Relaxed structures from a DFT study of Si on As's site at the Ga core of the 30° Shockley partial in GaAs (F-43m)

They can include metastable forms and reference structures, such as a clean host or a free molecule. Learned potentials proposed many of the starting structures, and made any amorphous part.

The defect in the dipole's cell (As287Ga288Si, charge +1), relaxed in r2SCAN:
576
Lattice="21.4436 -19.6645 0.9696 20.3312 19.6645 -0.8532 0 0 16.0337" pbc="T T T"
As 12.496 9.397 -0.356
Ga 28.722 10.222 -0.29
As 17.196 6.131 -0.183
Ga 26.449 6.948 -0.192
As 19.487 9.395 -0.167
As 26.423 9.395 -0.207
Ga 14.826 10.216 -0.238
Ga 21.802 10.208 -0.159
As 14.85 12.679 -0.221
Ga 24.111 13.479 -0.155
As 21.912 2.849 -0.063
Ga 17.264 3.681 -0.114
Ga 24.211 3.672 -0.081
As 24.149 6.123 -0.145
Ga 19.515 6.942 -0.148
As 21.803 12.663 -0.13
Ga 17.181 13.486 -0.143
As 17.247 15.945 -0.067
As 24.135 15.932 -0.084
Ga 19.576 16.777 -0.035
As 12.973 -0.457 0.143
Ga 15.22 0.412 0.057
Ga 22.037 0.398 0.055
Ga 12.99 -2.917 0.287
Ga 26.846 -2.88 0.262
As 29.296 -6.945 0.407
As 31.637 -3.608 0.434
Ga 10.73 -6.303 0.467
Ga 31.631 -6.092 0.501
As 10.759 -3.895 0.474
As 8.393 -7.009 0.591
Ga 6.098 -2.901 0.714
Ga 33.994 -2.829 0.836
As 6.136 -0.428 0.851
Ga 3.898 0.442 0.953
As 41.2 -0.422 1.076
Ga 38.908 0.417 1.13
As 34.141 -0.369 1.234
As 4.22 2.883 1.196
Ga 6.583 3.685 1.263
As 6.638 6.141 1.367
Ga 34.485 3.766 1.501
As 34.528 6.203 1.533
Ga 8.984 6.925 1.558
Ga 11.331 10.242 1.622
As 11.43 2.806 1.683
As 32.188 3.003 1.689
As 13.692 6.124 1.724
Ga 29.894 7.018 1.692
As 29.889 9.451 1.699
As 9.581 -0.621 1.762
Ga 13.747 3.67 1.801
As 27.613 6.148 1.805
Ga 16.018 6.943 1.805
As 16.001 9.399 1.778
As 22.959 9.391 1.843
Ga 18.324 10.212 1.834
Ga 25.266 10.207 1.807
As 25.261 12.656 1.832
As 18.436 2.856 1.916
As 25.373 2.856 1.93
Ga 20.746 3.671 1.93
Ga 27.658 3.697 1.885
As 20.68 6.123 1.866
Ga 22.989 6.939 1.86
As 18.338 12.668 1.862
Ga 20.657 13.487 1.885
Ga 23.024 16.774 1.948
As 30.034 -0.419 2.008
As 20.708 15.943 1.961
As 16.287 -0.415 2.117
As 23.209 -0.425 2.071
Ga 11.767 0.394 2.076
Ga 18.587 0.408 2.077
Ga 25.499 0.403 2.052
As 18.728 -16.787 2.194
Ga 21.044 -15.955 2.163
As 21.107 -13.501 2.244
As 21.04 -3.687 2.199
Ga 16.415 -2.867 2.218
Ga 23.351 -2.877 2.208
Ga 16.503 -12.658 2.306
Ga 23.43 -12.685 2.257
As 16.504 -10.212 2.331
As 23.451 -10.229 2.288
Ga 18.815 -9.401 2.288
Ga 25.777 -9.419 2.334
As 18.791 -6.951 2.274
As 25.768 -6.962 2.312
Ga 21.104 -6.14 2.261
As 14.12 -3.701 2.306
As 28.048 -3.689 2.303
Ga 30.37 -2.845 2.35
Ga 14.159 -6.152 2.351
Ga 28.096 -6.148 2.384
Ga 9.556 -3.009 2.405
Ga 32.162 0.655 2.369
As 30.451 -10.265 2.487
Ga 11.875 -9.429 2.466
As 11.863 -6.99 2.494
As 32.795 -6.947 2.543
Ga 7.232 -6.201 2.611
Ga 35.134 -6.159 2.745
As 7.25 -3.757 2.664
Ga 7.488 0.413 2.742
As 35.191 -3.696 2.82
Ga 37.544 -2.895 2.917
As 2.827 -0.425 2.961
Ga 0.545 0.422 3.011
As 37.781 -0.437 3.12
Ga 35.503 0.376 3.192
As 7.796 2.824 3.256
As 35.619 2.862 3.441
Ga 10.171 3.583 3.609
As 10.164 6.067 3.595
Ga 33.378 7.005 3.556
Ga 31.075 3.857 3.701
As 31.051 6.27 3.685
Ga 12.494 6.923 3.702
As 12.496 9.396 3.653
Ga 28.73 10.236 3.723
As 14.931 2.85 3.849
As 17.191 6.124 3.827
Ga 26.454 6.96 3.813
As 19.488 9.394 3.842
As 26.428 9.408 3.802
Ga 14.827 10.211 3.771
As 14.85 12.673 3.791
As 21.918 2.853 3.947
As 28.84 2.865 3.861
Ga 17.256 3.671 3.899
Ga 24.215 3.675 3.927
As 24.155 6.128 3.864
Ga 19.511 6.939 3.862
Ga 21.804 10.212 3.85
As 21.814 12.669 3.879
Ga 17.179 13.481 3.87
Ga 24.127 13.489 3.854
As 24.178 15.948 3.923
Ga 28.914 0.385 4.029
As 17.237 15.939 3.951
Ga 19.564 16.771 3.979
As 19.772 -0.418 4.078
As 26.634 -0.427 4.087
Ga 15.064 0.408 4.09
Ga 22.065 0.403 4.068
As 22.185 -16.783 4.159
Ga 17.582 -15.954 4.215
Ga 24.515 -15.953 4.176
As 17.58 -3.688 4.221
As 24.532 -3.696 4.232
Ga 19.882 -2.869 4.194
As 12.738 -0.435 4.199
As 17.643 -13.498 4.289
As 24.586 -13.499 4.264
Ga 19.956 -12.678 4.257
Ga 26.919 -12.687 4.331
As 19.969 -10.223 4.289
Ga 15.353 -9.403 4.347
Ga 22.287 -9.41 4.289
As 15.33 -6.958 4.339
As 22.269 -6.956 4.274
Ga 17.635 -6.138 4.28
Ga 24.591 -6.15 4.301
Ga 12.943 -2.882 4.299
Ga 26.849 -2.877 4.272
As 13.051 -10.229 4.435
As 26.953 -10.227 4.353
As 29.3 -6.941 4.415
As 31.658 -3.593 4.417
Ga 29.289 -9.415 4.464
Ga 10.67 -6.134 4.485
Ga 31.632 -6.082 4.508
As 10.638 -3.657 4.498
As 8.383 -6.985 4.604
Ga 6.167 -2.904 4.718
Ga 34.04 -2.864 4.829
As 6.407 -0.44 4.813
Ga 4.079 0.415 4.931
Ga 32.257 0.651 4.869
As 41.162 -0.428 5.106
As 34.385 -0.438 5.22
Ga 38.886 0.419 5.161
As 4.246 2.871 5.196
Ga 6.596 3.675 5.256
As 6.647 6.135 5.364
Ga 34.518 3.771 5.46
As 34.541 6.206 5.532
As 32.239 2.981 5.638
Ga 8.988 6.924 5.56
Ga 11.33 10.245 5.629
As 11.387 2.782 5.715
As 13.679 6.106 5.736
Ga 29.895 7.019 5.707
As 29.889 9.451 5.715
Ga 13.726 3.645 5.817
Ga 27.666 3.693 5.84
As 27.615 6.146 5.809
Ga 16.009 6.933 5.815
As 15.997 9.392 5.788
Ga 18.322 10.207 5.843
Ga 25.263 10.204 5.817
As 25.254 12.651 5.848
As 18.44 2.857 5.923
As 25.379 2.855 5.937
Ga 20.748 3.673 5.937
As 20.68 6.124 5.874
Ga 22.989 6.939 5.866
As 22.957 9.39 5.852
As 18.34 12.664 5.872
Ga 20.659 13.486 5.891
Ga 23.029 16.781 5.945
As 30.26 -0.355 5.994
As 20.714 15.943 5.964
As 16.308 -0.421 6.067
As 23.214 -0.422 6.099
Ga 18.599 0.409 6.053
Ga 25.506 0.403 6.08
As 18.724 -16.784 6.199
Ga 21.04 -15.951 6.173
As 21.046 -3.685 6.212
Ga 16.415 -2.871 6.213
Ga 23.359 -2.875 6.218
As 21.107 -13.497 6.253
Ga 16.513 -12.654 6.308
Ga 23.428 -12.675 6.267
As 16.509 -10.208 6.342
As 23.454 -10.22 6.297
Ga 18.819 -9.398 6.299
Ga 25.782 -9.409 6.345
As 18.793 -6.948 6.288
As 25.78 -6.95 6.32
Ga 14.163 -6.156 6.344
Ga 21.106 -6.137 6.273
As 14.121 -3.705 6.285
As 28.08 -3.666 6.303
Ga 30.407 -2.802 6.34
Ga 11.627 0.382 6.272
Ga 11.876 -9.432 6.436
As 11.865 -6.994 6.434
Ga 28.112 -6.131 6.395
As 30.452 -10.265 6.494
As 32.791 -6.944 6.551
Ga 7.226 -6.212 6.635
Ga 9.522 -3.007 6.624
As 7.224 -3.774 6.713
Ga 35.134 -6.172 6.761
As 35.189 -3.711 6.841
Ga 37.537 -2.895 6.936
As 2.858 -0.417 6.91
Ga 7.345 0.435 6.942
Ga 0.567 0.422 6.985
As 37.756 -0.432 7.164
Ga 35.496 0.451 7.215
As 9.513 -0.615 7.253
As 7.757 2.851 7.284
As 35.626 2.904 7.44
Ga 33.38 7.018 7.549
Ga 10.149 3.6 7.631
Ga 31.072 3.772 7.642
As 10.155 6.077 7.607
As 31.075 6.209 7.678
Ga 12.49 6.925 7.708
As 12.495 9.395 7.657
Ga 28.722 10.222 7.736
As 17.195 6.132 7.836
Ga 26.45 6.947 7.817
As 26.424 9.394 7.811
Ga 14.827 10.209 7.781
As 14.852 12.671 7.805
As 14.95 2.85 7.856
As 28.822 2.894 7.857
Ga 17.261 3.682 7.904
Ga 24.214 3.673 7.929
As 24.15 6.124 7.873
Ga 19.513 6.943 7.869
As 19.486 9.395 7.853
Ga 21.8 10.209 7.859
As 21.802 12.663 7.89
Ga 17.182 13.483 7.878
Ga 24.111 13.48 7.864
As 24.134 15.933 7.936
Ga 29.026 0.452 7.966
As 21.915 2.851 7.956
As 17.25 15.943 7.959
Ga 19.579 16.775 7.987
As 19.738 -0.415 8.093
As 26.734 -0.418 8.075
Ga 15.217 0.412 8.074
Ga 22.042 0.399 8.082
As 22.19 -16.783 8.162
Ga 24.522 -15.956 8.176
Ga 17.603 -15.945 8.225
As 17.567 -3.682 8.231
As 24.553 -3.683 8.237
Ga 19.873 -2.866 8.202
As 12.971 -0.457 8.16
As 17.649 -13.492 8.297
As 24.588 -13.501 8.265
Ga 19.961 -12.674 8.267
Ga 26.924 -12.698 8.333
As 19.975 -10.22 8.297
Ga 22.293 -9.405 8.299
As 15.317 -6.952 8.35
As 22.279 -6.95 8.281
Ga 17.625 -6.134 8.29
Ga 24.602 -6.14 8.31
Ga 12.99 -2.917 8.305
Ga 26.88 -2.876 8.281
As 13.032 -10.204 8.44
As 26.954 -10.234 8.36
Ga 15.344 -9.4 8.354
As 29.297 -6.943 8.428
As 31.622 -3.601 8.424
Ga 29.287 -9.418 8.473
Ga 10.729 -6.302 8.485
Ga 31.631 -6.092 8.527
As 10.758 -3.894 8.492
As 8.393 -7.009 8.614
Ga 6.098 -2.9 8.733
Ga 33.99 -2.914 8.838
As 6.135 -0.428 8.872
Ga 3.897 0.441 8.977
As 41.204 -0.424 9.114
As 34.279 -0.435 9.166
Ga 38.915 0.417 9.174
As 4.218 2.882 9.215
Ga 6.581 3.684 9.28
As 6.636 6.139 9.385
Ga 34.547 3.787 9.472
As 34.538 6.216 9.533
Ga 32.207 0.657 9.598
Ga 8.982 6.925 9.575
Ga 11.33 10.242 9.634
As 11.429 2.808 9.701
As 32.231 3.041 9.674
As 13.689 6.127 9.741
Ga 29.91 6.991 9.7
As 29.896 9.43 9.718
As 9.582 -0.621 9.779
Ga 13.745 3.672 9.817
As 27.619 6.148 9.816
Ga 16.016 6.945 9.824
As 15.998 9.401 9.801
Ga 25.265 10.206 9.823
As 25.261 12.656 9.85
As 18.435 2.856 9.933
As 25.38 2.853 9.94
Ga 20.745 3.673 9.945
Ga 27.658 3.7 9.859
As 20.678 6.124 9.883
Ga 22.987 6.94 9.874
As 22.958 9.391 9.86
Ga 18.321 10.212 9.853
As 18.336 12.669 9.885
Ga 20.655 13.486 9.904
As 20.707 15.942 9.984
Ga 23.022 16.774 9.969
As 16.283 -0.416 10.134
As 23.244 -0.421 10.086
As 30.137 -0.43 10.061
Ga 11.767 0.396 10.093
Ga 18.581 0.408 10.093
Ga 25.548 0.402 10.06
As 18.732 -16.784 10.212
Ga 21.049 -15.953 10.183
As 21.053 -3.683 10.213
Ga 16.413 -2.867 10.236
Ga 23.368 -2.874 10.22
As 21.11 -13.499 10.262
Ga 16.517 -12.653 10.315
Ga 23.432 -12.681 10.275
As 16.509 -10.208 10.345
As 23.455 -10.225 10.305
Ga 18.82 -9.397 10.304
As 25.779 -6.953 10.328
As 18.796 -6.947 10.29
Ga 21.11 -6.135 10.276
As 14.12 -3.703 10.324
As 28.093 -3.668 10.31
Ga 25.782 -9.412 10.353
Ga 14.158 -6.155 10.367
Ga 28.109 -6.134 10.413
Ga 9.556 -3.009 10.422
As 30.449 -10.267 10.506
Ga 11.877 -9.434 10.48
As 11.863 -6.995 10.51
Ga 30.462 -2.894 10.454
As 32.783 -6.956 10.569
Ga 7.232 -6.199 10.63
As 7.25 -3.756 10.683
Ga 35.118 -6.161 10.763
Ga 7.49 0.413 10.759
As 35.178 -3.696 10.857
Ga 37.521 -2.901 10.932
As 2.825 -0.426 10.986
Ga 0.542 0.421 11.043
As 37.709 -0.428 11.145
Ga 35.444 0.468 11.216
As 7.796 2.825 11.273
As 35.618 2.916 11.46
Ga 10.17 3.585 11.626
As 10.164 6.068 11.613
Ga 33.39 6.993 11.568
Ga 31.037 3.794 11.709
As 31.071 6.219 11.698
Ga 12.493 6.927 11.719
As 12.492 9.399 11.67
Ga 28.733 10.228 11.735
As 17.189 6.125 11.845
Ga 26.454 6.957 11.825
As 26.43 9.405 11.816
Ga 14.821 10.22 11.791
As 14.837 12.684 11.815
As 14.929 2.852 11.865
As 28.8 2.891 11.879
Ga 17.254 3.671 11.916
Ga 24.215 3.676 11.936
As 24.155 6.127 11.877
Ga 19.509 6.94 11.879
As 19.487 9.394 11.86
Ga 21.803 10.211 11.867
As 21.814 12.668 11.896
Ga 17.168 13.488 11.887
Ga 24.127 13.488 11.871
As 24.179 15.947 11.94
Ga 28.966 0.453 12.049
As 21.918 2.852 11.959
As 17.224 15.948 11.969
Ga 19.553 16.772 11.997
As 19.774 -0.419 12.087
As 26.694 -0.43 12.098
Ga 15.061 0.409 12.107
Ga 22.068 0.402 12.071
As 22.183 -16.784 12.181
Ga 24.514 -15.954 12.195
Ga 17.605 -15.943 12.235
As 17.582 -3.69 12.236
As 24.548 -3.688 12.246
Ga 19.885 -2.87 12.207
As 12.735 -0.436 12.215
As 17.645 -13.489 12.308
As 24.583 -13.501 12.282
Ga 19.96 -12.673 12.275
Ga 26.916 -12.69 12.348
As 19.971 -10.219 12.306
Ga 22.29 -9.406 12.306
As 22.274 -6.952 12.29
Ga 17.635 -6.14 12.296
Ga 24.597 -6.145 12.317
Ga 12.942 -2.883 12.316
Ga 26.879 -2.891 12.283
As 13.049 -10.239 12.449
As 26.948 -10.233 12.37
Ga 15.353 -9.409 12.363
As 15.329 -6.962 12.355
As 29.309 -6.951 12.433
Ga 29.28 -9.414 12.481
Ga 10.671 -6.138 12.502
Ga 31.628 -6.025 12.525
As 10.638 -3.66 12.515
Si 31.639 -3.619 12.459
As 8.384 -6.991 12.619
Ga 6.168 -2.902 12.735
Ga 33.915 -2.912 12.848
As 6.411 -0.439 12.83
Ga 4.084 0.416 12.948
As 41.125 -0.424 13.124
As 34.271 -0.431 13.196
Ga 38.836 0.421 13.189
As 4.248 2.871 13.213
Ga 6.598 3.675 13.274
As 6.647 6.135 13.381
Ga 34.535 3.783 13.509
As 34.534 6.214 13.561
Ga 8.988 6.927 13.577
Ga 32.198 0.655 13.677
As 11.388 2.784 13.731
As 32.217 3.042 13.709
Ga 29.901 6.999 13.722
As 29.893 9.436 13.723
Ga 11.331 10.25 13.651
Ga 13.726 3.648 13.835
As 13.678 6.11 13.754
As 27.611 6.152 13.826
Ga 16.008 6.936 13.832
As 15.995 9.395 13.804
Ga 25.264 10.201 13.832
As 18.441 2.855 13.937
As 25.366 2.853 13.949
Ga 27.642 3.707 13.889
As 20.68 6.123 13.889
Ga 22.989 6.937 13.881
As 22.958 9.388 13.867
Ga 18.32 10.209 13.859
As 25.256 12.649 13.863
As 18.337 12.667 13.884
Ga 20.657 13.486 13.906
Ga 20.749 3.671 13.951
As 20.712 15.943 13.977
Ga 23.028 16.781 13.959
As 16.308 -0.422 14.08
As 23.209 -0.426 14.098
As 30.116 -0.424 14.103
Ga 18.6 0.407 14.064
Ga 25.5 0.401 14.075
As 18.715 -16.784 14.226
Ga 21.036 -15.952 14.194
As 21.046 -3.687 14.226
Ga 16.415 -2.873 14.228
Ga 23.359 -2.878 14.229
As 21.102 -13.499 14.272
Ga 16.513 -12.655 14.331
Ga 23.424 -12.677 14.285
As 23.45 -10.223 14.314
Ga 18.818 -9.4 14.316
As 25.775 -6.955 14.338
As 18.791 -6.949 14.304
Ga 21.105 -6.139 14.288
As 14.122 -3.708 14.3
As 28.062 -3.674 14.341
Ga 30.422 -2.906 14.345
Ga 11.629 0.384 14.289
As 16.506 -10.209 14.361
Ga 25.778 -9.413 14.361
As 11.866 -7.001 14.45
Ga 14.163 -6.159 14.36
Ga 28.107 -6.139 14.402
As 30.452 -10.264 14.509
Ga 11.877 -9.44 14.453
As 32.783 -6.949 14.56
Ga 7.226 -6.212 14.648
Ga 9.524 -3.007 14.64
As 7.225 -3.773 14.728
Ga 35.111 -6.143 14.782
As 35.163 -3.673 14.856
As 2.856 -0.417 14.92
Ga 37.509 -2.89 14.954
Ga 0.564 0.421 14.99
Ga 7.351 0.434 14.959
As 37.666 -0.42 15.179
As 9.517 -0.615 15.269
Ga 35.379 0.462 15.299
As 7.759 2.851 15.301
As 35.602 2.912 15.494
Ga 10.15 3.602 15.648
As 10.156 6.079 15.624
Ga 33.372 7.014 15.59
As 31.061 6.218 15.71
Ga 12.491 6.927 15.729
Ga 31.038 3.785 15.758
As 14.952 2.85 15.872
As 28.789 2.897 15.892
Ga 28.915 0.455 16.049
As 19.734 -0.416 16.104
As 26.653 -0.425 16.093
As 22.191 -16.785 16.178
Ga 24.522 -15.956 16.192
As 17.566 -3.684 16.246
Ga 19.872 -2.867 16.216
Ga 17.588 -15.947 16.251
As 17.64 -13.494 16.321
As 24.588 -13.502 16.281
Ga 19.955 -12.677 16.286
Ga 26.924 -12.698 16.349
As 19.97 -10.224 16.315
Ga 22.287 -9.41 16.316
As 22.271 -6.957 16.299
Ga 17.624 -6.136 16.306
Ga 24.592 -6.148 16.324
As 24.529 -3.693 16.259
As 26.952 -10.235 16.375
Ga 15.341 -9.402 16.375
As 15.315 -6.953 16.367
As 13.029 -10.207 16.461
Ga 29.286 -9.418 16.486
